Relaxed structures: Fm-3m PbTe(100) on Fm-3m SnTe(100)

1 cell of PbTe(100) on 1 of SnTe(100), with [01-1] along [011]; the film is strained by −2.6% and −2.6% in the plane and +0.3% along its normal. The learned potential PET-MAD placed the film on the substrate, for up to three pairs of terminations. DFT then relaxed up to 6 Å on each side of the interface, with the rest of the substrate held and the rest of the film rigid, and the same atoms of each slab alone.

The interface (7 Pb, 7 Sn and 14 Te atoms), relaxed in r2SCAN+rVV10:
28
Lattice="4.4811 0 0 0 4.4811 0 0 0 56" pbc="T T F"
Te 2.231 2.232 7.093
Sn 0 0.02 7.197
Sn 2.232 2.244 10.115
Te 4.465 4.472 10.18
Sn 0 0 13.414
Te 2.24 2.24 13.414
Te 0 0 16.583
Sn 2.24 2.24 16.583
Sn 0 0 19.751
Te 2.24 2.24 19.751
Te 0.004 0.003 22.924
Sn 2.252 2.246 22.912
Te 2.241 2.235 26.054
Sn 0.01 4.479 26.081
Te 0.002 0.001 29.263
Pb 2.245 2.241 29.294
Pb 0.003 0.002 32.531
Te 2.242 2.242 32.537
Te 0.004 0.001 35.781
Pb 2.244 2.241 35.781
Pb 0.004 0.001 39.044
Te 2.244 2.241 39.044
Te 0.004 0.001 42.307
Pb 2.244 2.241 42.307
Te 2.24 2.241 45.569
Pb 0 0.003 45.706
Pb 2.247 2.243 48.665
Te 0.007 4.479 48.865

The slab of Fm-3m SnTe(100) alone (7 Sn and 7 Te atoms), relaxed in r2SCAN+rVV10:
14
Lattice="4.4811 0 0 0 4.4811 0 0 0 32" pbc="T T F"
Te 2.231 2.232 6.519
Sn 0 0.02 6.623
Sn 2.232 2.244 9.541
Te 4.465 4.472 9.606
Sn 0 0 12.84
Te 2.24 2.24 12.84
Te 0 0 16.009
Sn 2.24 2.24 16.009
Sn 0 0 19.177
Te 2.24 2.24 19.177
Te 4.48 0.041 22.388
Sn 2.241 2.241 22.466
Sn 0 4.402 25.353
Te 2.234 2.271 25.475

The strained slab of Fm-3m PbTe(100) alone (7 Pb and 7 Te atoms), relaxed in r2SCAN+rVV10:
14
Lattice="4.4811 0 0 0 4.4811 0 0 0 33.6" pbc="T T F"
Te 0.009 0.009 6.987
Pb 2.25 2.251 7.217
Pb 0.01 0.01 10.141
Te 2.251 2.253 10.285
Te 0.007 0.004 13.532
Pb 2.248 2.245 13.532
Pb 0.007 0.004 16.795
Te 2.248 2.245 16.795
Te 0.007 0.004 20.058
Pb 2.248 2.245 20.058
Te 2.243 2.245 23.321
Pb 0.004 0.007 23.457
Pb 2.251 2.247 26.416
Te 0.011 0.002 26.617
